Relaxed point defects in KNa2Sb3Li6 (Immm)

Each is one defect in a periodic cell, named by the atoms that it adds and removes. Nearby atoms may have rearranged, and its site needn't be the most stable one. Unless it was free, the lattice is the bulk crystal's, which may come from another functional.

K in place of one Sb atom (K6Li30Na10Sb14, charge +4), relaxed in r2SCAN:
60
Lattice="7.3421 7.3747 3.4905 7.3421 -7.3747 3.4905 9.7894 0 -6.981" pbc="T T T"
Li 12.227 -0.023 -5.209
Li 7.356 -0.071 -5.138
Na 12.049 -2.495 -3.723
Sb 14.747 -0.041 -3.474
Sb 9.797 0.073 -3.498
Sb 14.571 4.849 -3.519
Sb 14.746 -4.835 -3.424
Na 12.417 2.293 -3.448
Li 14.247 -2.481 -2.085
Li 17.136 0.49 -2.115
Li 17.138 -5.277 -2.003
Li 19.903 -2.485 -1.998
Li 12.227 -0.08 -1.833
Li 7.354 -0.026 -1.784
Li 19.546 2.512 -1.844
Li 14.742 2.56 -1.761
Li 17.034 4.82 -1.787
Li 12.19 -4.813 -1.735
Li 9.893 -2.54 -1.715
Li 9.803 2.099 -1.484
Li 12.68 4.888 -1.414
Sb 7.396 2.539 -0.101
Sb 12.192 2.549 -0.061
Na 14.512 -5.07 -0.045
K 17.137 -2.595 -0.011
Sb 7.361 -2.53 0.008
Sb 12.342 -2.521 0.031
K 4.897 -0.03 -0.002
K 14.649 0.086 -0.028
K 19.629 0.089 0.022
Sb 17.137 2.496 -0.001
K 9.811 -0.133 0.092
Na 9.8 -4.693 0.213
Na 9.865 4.913 0.177
Na 14.868 4.871 0.229
Li 7.381 4.904 1.585
Li 7.314 -4.868 1.72
Li 4.856 -2.533 1.743
Li 4.88 2.492 1.732
Li 12.277 4.854 1.741
Li 12.25 -4.883 1.751
Li 7.341 0.017 1.799
Li 9.828 2.496 1.765
Li 14.716 2.501 1.844
Li 9.769 -2.482 1.895
Li 12.25 0.007 1.853
Li 14.358 -2.495 1.985
Li 17.138 0.495 2.106
Na 7.275 -2.45 3.303
Na 7.338 2.676 3.262
Sb 14.717 -0.034 3.419
K 7.309 7.241 3.396
Na 12.242 -2.492 3.493
Sb 19.531 -0.038 3.469
Na 12.238 2.524 3.48
Sb 9.761 4.848 3.474
Sb 9.753 -4.842 3.58
Sb 9.757 -0.035 3.562
Li 12.222 0.018 5.115
Li 17.133 0.003 5.174

K in place of one Sb atom (K6Li30Na10Sb14, charge -2), relaxed in r2SCAN:
60
Lattice="7.3421 7.3747 3.4905 7.3421 -7.3747 3.4905 9.7894 0 -6.981" pbc="T T T"
K 9.776 -0.016 -6.947
Li 12.194 -0.038 -5.179
Li 7.327 0.015 -5.135
Sb 14.739 -4.866 -3.459
Na 17.11 -2.721 -3.474
Sb 14.435 -0.086 -3.471
Sb 14.687 4.842 -3.5
Na 12.11 -2.42 -3.383
Sb 9.73 0.007 -3.443
Na 12.21 2.335 -3.378
Li 16.802 -0.182 -1.947
Li 7.345 -0.024 -1.861
Li 12.318 -4.899 -1.783
Li 14.634 -2.557 -1.802
Li 12.133 -0.048 -1.769
Li 14.73 2.486 -1.827
Li 19.648 2.809 -1.767
Li 12.266 4.851 -1.78
Li 19.494 -2.844 -1.671
Li 9.704 -2.491 -1.726
Li 9.738 2.513 -1.719
Li 17.126 4.825 -1.741
Li 17.124 -4.916 -1.612
Na 9.905 -4.996 -0.155
K 19.61 0 -0.213
Na 14.686 4.865 -0.06
Na 9.795 5.005 -0.101
Na 14.669 -4.869 0.044
Sb 7.286 -2.508 -0.038
Sb 12.203 -2.543 -0.012
Sb 17.103 -2.53 0.043
K 4.894 0.008 -0.046
K 14.675 -0.012 -0.004
Sb 7.326 2.522 0.001
Sb 12.248 2.521 -0.05
Sb 17.146 2.518 -0.005
K 9.748 -0.006 0.197
Li 7.439 -4.917 1.611
Li 12.236 4.91 1.598
Li 12.222 -4.844 1.72
Li 9.713 -2.861 1.714
Li 9.88 2.804 1.701
Li 7.358 4.899 1.666
Li 14.633 -2.497 1.813
Li 17.224 -0.003 1.754
Li 4.865 2.466 1.827
Li 14.718 2.555 1.785
Li 4.798 -2.459 1.873
Li 6.972 -0.247 1.944
Li 12.562 0.252 1.945
Sb 19.628 -0.018 3.427
Na 7.379 2.501 3.42
Sb 9.787 5.001 3.45
Sb 9.785 -5.006 3.522
Na 12.212 -2.517 3.541
K 9.796 -0.061 3.477
Sb 14.921 0.078 3.46
Na 12.245 2.732 3.481
Li 12.595 0.28 5.025
Li 17.164 0.029 5.167

K in place of one Sb atom (K6Li30Na10Sb14, charge +1, atomic moments summing to 0.4 μB), loosely relaxed in r2SCAN:
60
Lattice="7.3421 7.3747 3.4905 7.3421 -7.3747 3.4905 9.7894 0 -6.981" pbc="T T T"
Li 12.227 -0.025 -5.162
Li 7.362 -0.059 -5.108
Na 12.147 -2.548 -3.645
Sb 14.675 -4.865 -3.529
Sb 9.811 -0.081 -3.489
Sb 14.718 -0.03 -3.478
Sb 14.643 4.841 -3.502
Sb 4.962 0.017 -3.448
Na 12.303 2.386 -3.441
Li 19.842 -2.533 -1.968
Li 17.126 0.392 -2.033
Li 14.407 -2.577 -1.95
Li 12.221 -0.105 -1.861
Li 17.063 -5.106 -1.808
Li 9.871 -2.557 -1.768
Li 7.366 0.024 -1.822
Li 14.72 2.537 -1.764
Li 19.559 2.481 -1.848
Li 12.198 -4.849 -1.704
Li 9.74 2.291 -1.7
Li 17.095 4.835 -1.725
Li 12.537 4.908 -1.482
K 17.24 -2.298 -0.094
Na 14.604 -4.949 -0.035
Sb 7.35 -2.536 0.007
Sb 12.257 -2.534 0.033
K 9.792 -0.078 0.036
K 4.9 -0.032 -0.001
K 14.651 0.036 0.013
K 19.616 0.055 0.035
Sb 7.363 2.5 -0.006
Sb 12.193 2.515 -0.032
Sb 17.135 2.511 -0.012
Na 9.844 4.908 0.032
Na 9.788 -4.751 0.156
Na 14.818 4.867 0.164
Li 7.38 4.913 1.621
Li 7.281 -4.883 1.709
Li 12.273 -4.91 1.728
Li 4.872 -2.544 1.745
Li 9.812 2.5 1.73
Li 12.258 4.855 1.708
Li 7.33 0.034 1.838
Li 4.872 2.497 1.756
Li 14.709 2.481 1.844
Li 9.778 -2.49 1.855
Li 14.534 -2.512 1.915
Li 12.225 -0.014 1.884
Li 17.128 0.32 2.046
Na 7.337 2.649 3.332
Na 7.288 -2.491 3.386
K 7.324 7.315 3.449
Sb 9.786 -4.88 3.501
Na 12.28 -2.515 3.477
Sb 9.75 -0.02 3.513
Sb 14.633 0.014 3.506
Na 12.227 2.507 3.466
Sb 9.776 4.846 3.462
Li 17.138 -0.002 5.144
Li 12.218 0.05 5.124

K in place of one Sb atom (K6Li30Na10Sb14, charge -1, atomic moments summing to 0.3 μB), relaxed in r2SCAN:
60
Lattice="7.3421 7.3747 3.4905 7.3421 -7.3747 3.4905 9.7894 0 -6.981" pbc="T T T"
K 9.793 -0.009 -6.94
Li 12.207 -0.015 -5.175
Li 7.331 0.019 -5.137
Sb 14.702 -4.878 -3.492
Na 17.135 -2.686 -3.477
Sb 14.492 -0.019 -3.473
Sb 14.691 4.851 -3.497
Na 12.159 -2.393 -3.385
Sb 9.75 -0.004 -3.441
Na 12.208 2.346 -3.37
Li 16.819 -0.072 -1.887
Li 7.341 -0.033 -1.858
Li 12.298 -4.88 -1.774
Li 14.671 -2.555 -1.801
Li 12.159 -0.027 -1.762
Li 14.706 2.503 -1.8
Li 12.275 4.857 -1.771
Li 19.591 -2.856 -1.661
Li 9.726 -2.508 -1.734
Li 9.738 2.512 -1.729
Li 19.561 2.826 -1.733
Li 17.132 4.849 -1.718
Li 17.136 -4.918 -1.628
K 19.612 0.006 -0.159
Na 9.859 -5.018 -0.146
K 4.87 0.003 -0.056
Na 9.804 5.003 -0.108
Na 14.667 -4.888 0.028
Sb 7.32 -2.497 -0.008
Sb 12.236 -2.525 -0.014
Sb 17.138 -2.519 0.002
K 14.675 -0.006 -0.004
Sb 7.325 2.509 -0.003
Sb 12.227 2.513 -0.009
Sb 17.121 2.506 -0.004
Na 14.689 4.873 -0.041
K 9.753 -0.01 0.138
Li 7.396 -4.916 1.624
Li 12.225 4.911 1.62
Li 12.221 -4.862 1.698
Li 9.804 -2.865 1.685
Li 17.202 -0.015 1.745
Li 9.779 2.825 1.682
Li 7.379 4.894 1.681
Li 14.658 -2.514 1.786
Li 4.846 2.471 1.807
Li 14.682 2.55 1.792
Li 4.84 -2.462 1.856
Li 6.985 -0.136 1.872
Li 12.533 0.101 1.892
Sb 19.611 -0.008 3.429
Na 7.327 2.54 3.444
Sb 9.788 -4.994 3.503
Na 12.254 -2.555 3.525
K 9.774 -0.047 3.476
Sb 14.86 0.011 3.459
Na 12.22 2.685 3.478
Sb 9.784 4.99 3.47
Li 12.573 0.15 5.087
Li 17.145 0.009 5.163

Na in place of one Sb atom (K5Li30Na11Sb14, charge -2), relaxed in r2SCAN:
60
Lattice="7.3421 7.3747 3.4905 7.3421 -7.3747 3.4905 9.7894 0 -6.981" pbc="T T T"
Li 7.306 0.002 -5.171
Li 12.207 -0.013 -5.191
Sb 14.74 -4.852 -3.475
Na 17.131 -2.573 -3.466
Sb 14.483 -0.042 -3.477
Sb 14.696 4.837 -3.481
K 17.109 7.369 -3.472
Na 12.183 -2.443 -3.427
Sb 9.743 0.007 -3.443
Na 12.232 2.417 -3.427
Li 16.916 -0.044 -1.992
Li 19.598 2.723 -1.87
Li 12.286 -4.908 -1.789
Li 19.552 -2.715 -1.824
Li 14.657 -2.539 -1.788
Li 7.383 0.004 -1.823
Li 12.124 -0.013 -1.772
Li 14.713 2.517 -1.787
Li 12.269 4.894 -1.787
Li 17.141 -4.877 -1.67
Li 9.748 -2.463 -1.717
Li 9.763 2.484 -1.718
Li 17.124 4.839 -1.722
K 19.608 0.014 -0.329
Na 9.855 -4.925 -0.076
Na 9.806 4.96 -0.074
Na 14.692 -4.88 0.005
Sb 7.295 -2.518 -0.027
Sb 12.23 -2.545 -0.035
Sb 17.121 -2.525 0.024
K 4.921 0.009 -0.029
K 14.689 0.002 -0.005
Sb 7.338 2.539 -0.021
Sb 12.25 2.529 -0.036
Sb 17.142 2.543 0.024
Na 14.681 4.886 -0.012
K 9.764 -0.01 0.317
Li 7.392 -4.882 1.67
Li 12.248 -4.839 1.711
Li 7.357 4.885 1.679
Li 12.231 4.878 1.663
Li 4.849 -2.492 1.807
Li 14.663 -2.512 1.777
Li 17.252 0.016 1.762
Li 4.884 2.497 1.794
Li 14.714 2.543 1.777
Li 9.821 2.718 1.814
Li 9.77 -2.718 1.86
Li 7.105 -0.119 1.992
Li 12.453 0.048 1.977
Sb 19.633 -0.005 3.427
Na 7.391 2.485 3.447
Sb 9.792 -4.998 3.505
Na 12.191 -2.485 3.511
Na 9.783 0.001 3.488
Sb 14.888 0.047 3.46
Na 12.232 2.57 3.462
Sb 9.789 5.001 3.462
Li 12.477 0.115 4.977
Li 17.167 0.016 5.177

Na in place of one Sb atom (K5Li30Na11Sb14, charge -1, atomic moments summing to 0.3 μB), relaxed in r2SCAN:
60
Lattice="7.3421 7.3747 3.4905 7.3421 -7.3747 3.4905 9.7894 0 -6.981" pbc="T T T"
K 9.777 -0.005 -6.955
Li 7.314 0.009 -5.167
Li 12.227 -0.008 -5.196
Sb 14.715 -4.864 -3.51
Sb 14.548 -0.017 -3.48
Sb 14.695 4.843 -3.478
Na 12.194 -2.427 -3.432
Sb 9.765 0.009 -3.446
Na 12.226 2.401 -3.419
Li 16.934 0.056 -1.924
Li 12.277 -4.89 -1.781
Li 19.626 -2.737 -1.78
Li 14.682 -2.542 -1.796
Li 7.376 -0.007 -1.827
Li 12.162 -0.021 -1.771
Li 14.712 2.522 -1.776
Li 19.528 2.731 -1.825
Li 12.271 4.881 -1.778
Li 17.149 -4.89 -1.679
Li 9.754 -2.482 -1.724
Li 9.763 2.497 -1.727
Li 17.129 4.856 -1.71
K 19.601 0.013 -0.234
Na 9.83 -4.944 -0.076
Na 9.808 4.976 -0.086
Na 14.688 -4.89 0.005
Sb 7.32 -2.507 0.009
Sb 12.244 -2.542 -0.035
Sb 17.146 -2.517 -0.018
K 4.911 0.007 -0.039
K 14.689 0.002 -0.006
Sb 7.343 2.535 -0.025
Sb 12.231 2.52 0.004
Sb 17.123 2.539 0.023
Na 14.687 4.893 -0.012
K 9.771 -0.01 0.222
Li 7.373 -4.888 1.674
Li 12.241 -4.854 1.699
Li 7.37 4.892 1.681
Li 12.221 4.892 1.668
Li 9.844 -2.728 1.814
Li 4.869 -2.485 1.806
Li 14.662 -2.518 1.763
Li 17.213 0.022 1.762
Li 4.872 2.486 1.795
Li 14.69 2.544 1.784
Li 9.748 2.74 1.77
Li 12.436 -0.053 1.91
Li 7.126 -0.03 1.918
Sb 19.614 -0.004 3.432
Sb 9.795 -4.984 3.497
Na 7.378 -2.567 3.504
Na 12.221 -2.534 3.52
Na 9.785 0.003 3.488
Sb 14.819 0.021 3.468
Na 7.358 2.536 3.452
Na 12.21 2.57 3.465
Sb 9.786 4.988 3.471
Li 12.455 0.032 5.052
Li 17.147 0.012 5.18

Li in place of one Sb atom (K5Li31Na10Sb14, charge -2), relaxed in r2SCAN:
60
Lattice="7.3421 7.3747 3.4905 7.3421 -7.3747 3.4905 9.7894 0 -6.981" pbc="T T T"
Li 7.286 -0.004 -5.177
Li 12.2 -0.012 -5.186
Sb 14.727 -4.859 -3.477
Na 12.197 -2.476 -3.456
Na 17.141 -2.546 -3.469
Sb 14.505 -0.036 -3.479
Na 12.222 2.454 -3.46
Sb 14.684 4.834 -3.486
Sb 9.741 -0.001 -3.446
Li 16.981 -0.025 -2.022
Li 19.564 -2.653 -1.894
Li 19.575 2.647 -1.927
Li 12.26 -4.919 -1.78
Li 14.658 -2.54 -1.786
Li 7.387 -0.004 -1.814
Li 12.122 -0.012 -1.784
Li 14.687 2.51 -1.783
Li 12.253 4.897 -1.784
Li 17.132 -4.875 -1.688
Li 9.757 -2.465 -1.723
Li 9.766 2.467 -1.721
Li 17.116 4.835 -1.719
K 19.594 0.008 -0.362
Na 9.798 4.914 -0.05
Na 9.817 -4.909 -0.045
Na 14.686 -4.886 -0.002
Sb 7.293 -2.529 -0.023
Sb 12.225 -2.548 -0.032
Sb 17.119 -2.531 0.02
K 4.922 0.001 -0.016
K 14.684 -0.005 -0.007
K 24.432 -0.013 0.007
Sb 7.336 2.527 -0.017
Sb 12.238 2.524 -0.031
Sb 17.127 2.535 0.022
Na 14.67 4.878 -0.005
K 9.766 -0.019 0.354
Li 7.365 -4.881 1.685
Li 12.24 -4.851 1.706
Li 7.35 4.867 1.692
Li 12.225 4.862 1.681
Li 4.861 -2.511 1.794
Li 14.672 -2.518 1.77
Li 17.24 0.004 1.776
Li 4.875 2.496 1.785
Li 14.699 2.528 1.775
Li 9.78 -2.657 1.916
Li 9.795 2.645 1.882
Li 7.176 -0.098 2.022
Li 12.381 0.005 2.004
Sb 19.623 -0.009 3.434
Sb 9.789 -4.996 3.496
Na 12.196 -2.487 3.503
Li 9.786 -0.006 3.484
Sb 14.853 0.021 3.466
Na 7.37 2.464 3.46
Na 12.22 2.525 3.46
Sb 9.781 4.988 3.471
Li 12.392 0.074 4.946
Li 17.158 0.003 5.173

Li in place of one Sb atom (K5Li31Na10Sb14, charge -4), relaxed in r2SCAN:
60
Lattice="7.3421 7.3747 3.4905 7.3421 -7.3747 3.4905 9.7894 0 -6.981" pbc="T T T"
Li 12.207 0.04 -5.097
Sb 14.595 -4.909 -3.593
K 17.12 -7.328 -3.462
Na 12.209 -2.535 -3.49
Sb 9.801 -0.127 -3.513
Sb 4.951 0.049 -3.472
Sb 14.574 0.057 -3.538
Na 17.092 2.547 -3.485
Na 12.278 2.568 -3.511
Sb 14.764 4.879 -3.48
Na 17.144 -2.543 -3.437
Li 17.052 -0.006 -1.964
Li 7.371 0.212 -1.964
Li 9.806 2.596 -1.975
Li 19.589 -2.624 -1.911
Li 14.746 -2.485 -1.895
Li 12.212 0.001 -1.9
Li 12.22 -4.929 -1.762
Li 9.792 -2.55 -1.825
Li 19.551 2.43 -1.802
Li 14.663 2.498 -1.75
Li 12.232 4.758 -1.651
Li 17.148 4.843 -1.688
Li 14.653 -7.29 -1.635
Li 17.161 -4.759 -1.589
Na 14.651 -4.677 -0.088
Na 9.818 -4.855 0.001
Sb 7.313 -2.502 0.01
Sb 12.128 -2.518 -0.036
Li 17.13 -2.515 -0.027
K 19.417 -0.211 -0.024
K 14.682 -0.109 0.01
K 4.91 0.017 -0.013
K 9.759 0.036 -0.041
Sb 17.115 2.475 -0.016
Na 9.86 4.803 -0.043
Na 14.717 4.907 0.018
Sb 7.33 2.503 0.137
Sb 12.313 2.472 0.109
Li 7.309 -4.866 1.683
Li 12.287 -4.861 1.665
Li 9.767 -2.494 1.749
Li 7.393 4.887 1.723
Li 12.257 4.861 1.727
Li 4.861 -2.508 1.789
Li 14.889 -2.538 1.844
Li 4.892 2.51 1.793
Li 9.772 2.5 1.817
Li 14.688 2.463 1.81
Li 17.083 -0.063 1.948
Li 7.305 0.019 1.923
Li 12.226 0.075 1.862
Sb 9.836 -4.911 3.318
Na 12.308 -2.493 3.431
Sb 9.796 0.017 3.443
Na 12.219 2.508 3.501
Sb 9.818 4.874 3.479
Sb 14.606 0.023 3.553
Li 12.165 0.023 5.145
Li 17.14 0.014 5.09

Li in place of one Sb atom (K5Li31Na10Sb14, charge -1, atomic moments summing to 0.2 μB), relaxed in r2SCAN:
60
Lattice="7.3421 7.3747 3.4905 7.3421 -7.3747 3.4905 9.7894 0 -6.981" pbc="T T T"
Li 7.297 -0.005 -5.176
Li 12.216 -0.014 -5.188
Sb 14.702 -4.875 -3.517
Na 12.203 -2.46 -3.452
Sb 14.554 -0.016 -3.482
Sb 14.676 4.831 -3.477
K 17.105 7.361 -3.477
Sb 9.758 0.001 -3.448
Na 12.216 2.421 -3.441
Li 16.979 0.096 -1.956
Li 19.5 2.657 -1.869
Li 12.257 -4.904 -1.776
Li 19.635 -2.684 -1.827
Li 14.676 -2.543 -1.8
Li 7.377 -0.008 -1.82
Li 12.156 -0.028 -1.781
Li 14.69 2.514 -1.764
Li 12.253 4.881 -1.773
Li 17.141 -4.886 -1.702
Li 9.759 -2.482 -1.73
Li 9.763 2.482 -1.733
Li 17.117 4.852 -1.705
K 19.587 0.005 -0.255
Na 9.796 4.937 -0.064
Na 9.818 -4.917 -0.044
Na 14.682 -4.903 -0.013
Sb 12.241 -2.551 -0.036
Sb 7.318 -2.511 0.018
Sb 17.143 -2.524 -0.03
K 4.914 -0.001 -0.026
K 14.682 -0.006 -0.006
Sb 7.344 2.529 -0.025
Sb 12.219 2.514 0.018
Sb 17.115 2.534 0.023
Na 14.669 4.889 -0.001
K 9.771 -0.016 0.242
Li 7.356 -4.883 1.687
Li 12.24 -4.866 1.696
Li 7.363 4.881 1.686
Li 12.213 4.874 1.692
Li 4.87 -2.506 1.791
Li 14.669 -2.526 1.751
Li 17.205 0.017 1.775
Li 4.864 2.483 1.793
Li 14.685 2.532 1.789
Li 9.724 2.672 1.816
Li 9.86 -2.666 1.861
Li 12.379 -0.111 1.94
Li 7.181 0.005 1.954
Sb 19.605 -0.014 3.432
Sb 9.789 -4.971 3.493
Na 7.371 -2.526 3.499
Na 12.225 -2.537 3.518
Li 9.785 -0.006 3.484
Sb 14.801 0.007 3.469
Na 7.347 2.523 3.456
Na 12.197 2.514 3.463
Sb 9.778 4.959 3.478
Li 12.388 -0.018 5.017
Li 17.144 0.002 5.174

Li in place of one Sb atom (K5Li31Na10Sb14, charge -3, atomic moments summing to 0.4 μB), relaxed in r2SCAN:
60
Lattice="7.3421 7.3747 3.4905 7.3421 -7.3747 3.4905 9.7894 0 -6.981" pbc="T T T"
Li 12.223 -0.002 -5.121
Sb 14.618 -4.911 -3.59
K 17.114 -7.365 -3.475
Na 12.212 -2.534 -3.496
Sb 9.817 -0.077 -3.508
Sb 14.598 0.031 -3.527
Sb 4.957 0.059 -3.463
Na 12.199 2.538 -3.495
Na 17.094 2.557 -3.487
Sb 14.707 4.866 -3.473
Li 17.113 0.003 -1.999
Li 14.736 -2.509 -1.936
Li 19.549 -2.55 -1.93
Li 12.243 -0.036 -1.863
Li 7.37 0.222 -1.945
Li 9.72 2.6 -1.858
Li 9.803 -2.544 -1.81
Li 19.566 2.452 -1.815
Li 12.221 -4.904 -1.745
Li 17.071 -4.786 -1.691
Li 14.659 2.493 -1.749
Li 17.155 4.844 -1.686
Li 14.659 -7.273 -1.629
Li 12.227 4.838 -1.613
Na 14.65 -4.673 -0.073
Na 9.807 -4.854 0.013
Sb 7.326 -2.524 -0.002
Sb 12.155 -2.519 -0.02
Li 17.105 -2.503 -0.02
K 14.763 -0.14 0.006
K 19.473 -0.128 -0.02
K 4.918 -0.003 -0.006
K 9.762 0.014 -0.036
Sb 17.124 2.491 -0.018
Na 9.847 4.825 -0.013
Na 14.728 4.926 0.023
Sb 7.325 2.492 0.13
Sb 12.303 2.467 0.05
Li 7.303 -4.883 1.683
Li 12.282 -4.863 1.692
Li 7.375 4.878 1.711
Li 12.263 4.855 1.711
Li 4.862 -2.526 1.768
Li 9.777 -2.501 1.757
Li 12.249 0.037 1.816
Li 4.87 2.496 1.807
Li 9.771 2.492 1.8
Li 14.698 2.464 1.77
Li 14.838 -2.55 1.897
Li 7.313 0.032 1.909
Li 17.133 -0.055 1.983
Sb 9.82 -4.904 3.382
Sb 9.816 0.024 3.431
Na 7.341 -2.536 3.488
Na 12.273 -2.495 3.455
Sb 14.63 0.019 3.531
Na 12.233 2.485 3.468
Sb 9.808 4.87 3.466
Li 12.186 0.023 5.13
Li 17.146 0.013 5.118

Sb in place of one K atom (K9Li60Na20Sb31, charge +2), relaxed in r2SCAN:
120
Lattice="12.2368 -7.3747 3.4905 12.2368 7.3747 -3.4905 7.3421 7.3747 10.4714" pbc="T T T"
Li 12.238 4.898 -1.732
Li 17.153 4.887 -1.682
Li 14.664 7.369 -1.7
Sb 12.24 7.366 -0.095
Sb 0.012 0.004 -0.003
K 14.691 -0.001 0.001
K 19.56 -0.001 0.002
Sb 7.33 2.538 -0.019
Sb 12.24 2.523 -0.005
Sb 17.147 2.53 -0.019
Na 9.774 4.881 0.013
Na 14.695 4.875 0.019
Na 19.57 4.916 0.002
Li 14.751 7.368 1.64
Li 9.821 -2.51 1.748
Li 12.238 4.794 1.72
Li 7.336 4.866 1.726
Li 17.137 4.857 1.719
Li 22.054 4.861 1.745
Li 14.645 -2.511 1.755
Li 19.556 -2.487 1.808
Li 7.354 0.001 1.843
Li 12.237 0.006 1.83
Li 17.125 0 1.849
Li 22.057 -0.002 1.779
Li 4.921 2.486 1.823
Li 9.795 2.508 1.782
Li 14.685 2.507 1.782
Li 19.557 2.491 1.807
K 12.249 7.373 3.441
Sb 9.858 -4.928 3.483
Sb 14.618 -4.946 3.486
Na 12.23 -2.464 3.483
Na 17.143 -2.47 3.5
Sb 4.901 0.005 3.481
Sb 9.791 -0.027 3.491
Sb 14.678 -0.031 3.492
Sb 19.576 0.005 3.495
Na 7.356 2.482 3.499
Na 12.243 2.478 3.507
Na 17.131 2.492 3.501
Na 22.005 2.481 3.499
Sb 19.586 4.846 3.476
Sb 24.468 4.844 3.479
Sb 9.788 4.871 3.492
Sb 14.68 4.86 3.474
K 17.142 7.369 3.493
Sb 14.69 9.897 3.486
Na 17.122 12.261 3.477
Li 12.232 -0.01 5.149
Li 21.966 0 5.14
Li 12.236 -4.897 5.241
Li 14.645 -2.51 5.24
Li 7.348 -0.005 5.15
Li 17.132 0.004 5.153
Li 4.9 2.51 5.206
Li 9.795 2.514 5.213
Li 14.686 2.512 5.209
Li 19.575 2.509 5.208
Li 24.47 2.57 5.201
Li 17.171 9.884 5.232
Li 19.578 12.271 5.232
Li 7.347 4.803 5.27
Li 12.243 4.865 5.262
Li 17.132 4.861 5.262
Li 22.022 4.858 5.256
Li 26.917 4.864 5.266
Li 9.853 7.373 5.33
Li 14.686 7.369 5.317
Li 19.586 7.384 5.323
Li 24.47 7.379 5.321
Na 14.694 -4.887 6.997
Sb 17.127 -2.524 6.985
K 9.79 -0.001 6.981
K 14.676 0.006 6.978
K 19.569 0.002 7.03
Sb 7.349 2.53 6.993
Sb 12.232 2.527 6.996
Sb 17.138 2.513 6.996
Sb 22.029 2.504 6.98
Na 9.81 4.887 6.97
Na 14.688 4.882 6.97
Na 19.574 4.897 6.964
Na 24.461 4.892 6.973
Sb 12.243 7.368 6.976
Sb 17.139 7.404 6.978
Sb 22.027 7.402 6.98
Sb 26.918 7.368 6.991
Na 14.675 9.844 6.97
Na 19.586 9.839 6.988
Sb 17.197 12.315 6.984
Sb 21.96 12.306 6.988
Li 14.693 7.373 8.622
Li 19.58 7.369 8.641
Li 24.465 7.373 8.629
Li 9.763 2.512 8.726
Li 24.482 2.508 8.744
Li 12.261 4.883 8.663
Li 17.132 4.866 8.69
Li 22.023 4.867 8.688
Li 26.898 4.886 8.65
Li 9.771 7.374 8.682
Li 12.263 9.86 8.661
Li 17.172 9.885 8.714
Li 21.996 9.884 8.723
Li 17.066 0.005 8.831
Li 14.681 2.516 8.752
Li 19.578 2.581 8.751
Na 12.248 2.457 10.467
Na 17.119 2.495 10.455
Na 22.043 2.493 10.455
Sb 14.67 4.844 10.489
Sb 24.486 4.836 10.491
Sb 19.577 4.852 10.476
K 12.259 7.374 10.469
K 17.126 7.376 10.469
Sb 19.58 0.008 10.567
Li 17.16 0.002 12.18
Li 14.665 2.487 12.155
Li 19.576 2.481 12.2

One K vacancy (K9Li60Na20Sb30, charge -1), relaxed in r2SCAN:
119
Lattice="12.2368 -7.3747 3.4905 12.2368 7.3747 -3.4905 7.3421 7.3747 10.4714" pbc="T T T"
Li 12.238 5.103 -1.913
Li 14.332 7.378 -1.946
Li 17.126 4.877 -1.709
Na 9.827 4.959 -0.076
Na 14.646 4.953 -0.078
K 4.842 0.001 -0.002
K 9.796 0 0.001
K 14.677 0 -0.001
K 19.629 0 -0.001
Sb 7.334 2.52 -0.01
Sb 12.234 2.544 -0.019
Sb 17.137 2.519 -0.012
Na 19.574 4.888 -0.007
Sb 12.232 7.377 -0.021
Li 22.384 0.005 1.534
Li 14.695 7.377 1.618
Li 9.795 2.546 1.746
Li 14.674 2.543 1.745
Li 22.038 4.847 1.721
Li 7.357 4.87 1.697
Li 12.233 4.851 1.696
Li 17.111 4.867 1.689
Li 9.807 -2.53 1.77
Li 14.667 -2.532 1.77
Li 19.58 -2.5 1.781
Li 7.326 0.004 1.831
Li 12.236 -0.013 1.842
Li 17.146 0.001 1.833
Li 4.891 2.498 1.785
Li 19.577 2.5 1.776
Na 22.054 2.425 3.418
Sb 9.798 -4.859 3.491
Sb 14.668 -4.861 3.495
Na 12.232 -2.542 3.497
Na 17.123 -2.494 3.492
Sb 4.897 0.005 3.482
Sb 9.787 -0.005 3.491
Sb 14.684 -0.007 3.494
Sb 19.574 0.003 3.486
Na 7.348 2.49 3.498
Na 12.23 2.483 3.5
Na 17.132 2.487 3.494
Sb 24.472 4.83 3.468
Sb 9.789 4.861 3.491
Sb 14.685 4.857 3.482
Sb 19.583 4.851 3.482
K 12.241 7.377 3.47
K 17.135 7.384 3.479
Sb 14.683 9.899 3.492
Na 17.167 12.319 3.555
Li 12.235 -5.096 5.076
Li 7.338 0.006 5.14
Li 12.235 -0.029 5.142
Li 17.139 -0.005 5.143
Li 22.01 0.003 5.119
Li 14.666 -2.531 5.217
Li 4.882 2.537 5.209
Li 9.78 2.547 5.236
Li 14.679 2.513 5.206
Li 19.595 2.502 5.187
Li 24.47 2.522 5.182
Li 22.036 4.829 5.235
Li 26.933 4.839 5.262
Li 7.347 4.853 5.29
Li 12.222 4.873 5.283
Li 17.136 4.862 5.265
Li 14.677 7.38 5.327
Li 19.58 7.404 5.329
Li 24.478 7.369 5.33
Li 17.15 9.906 5.253
Li 9.806 7.373 5.351
Li 19.581 12.463 5.39
Na 14.648 -4.943 6.917
Sb 17.133 -2.524 6.978
K 9.789 0 6.98
K 14.681 -0.008 6.991
K 19.575 -0.003 7.001
Sb 7.343 2.545 7.002
Sb 12.233 2.524 6.988
Sb 17.131 2.517 6.988
Sb 22.026 2.514 6.98
Na 14.684 4.888 6.976
Na 19.586 4.891 6.971
Na 24.468 4.886 6.973
Sb 12.244 7.371 6.983
Sb 17.132 7.381 6.977
Sb 22.027 7.379 6.98
Sb 26.918 7.371 6.987
Na 14.693 9.87 6.977
Na 19.582 9.917 6.977
Sb 17.147 12.236 6.976
Sb 22.018 12.233 6.979
Na 9.766 4.953 7.056
Li 14.67 7.374 8.637
Li 19.579 7.387 8.629
Li 24.489 7.371 8.639
Li 9.777 2.528 8.75
Li 17.141 4.83 8.727
Li 22.02 4.827 8.726
Li 12.24 4.874 8.694
Li 26.924 4.877 8.685
Li 12.238 9.875 8.691
Li 17.147 9.907 8.703
Li 22.008 9.904 8.7
Li 14.704 2.508 8.781
Li 19.584 2.522 8.776
Li 24.459 2.505 8.773
Li 17.12 -0.003 8.851
Li 9.42 7.37 8.947
Sb 19.583 -0.003 10.492
Na 17.17 2.419 10.548
Na 12.241 2.486 10.478
Sb 19.581 4.831 10.491
Sb 14.678 4.856 10.482
Sb 24.481 4.854 10.481
Na 21.992 2.413 10.551
Li 14.689 2.499 12.179
Li 17.494 -0.003 12.426
Li 19.577 2.279 12.379
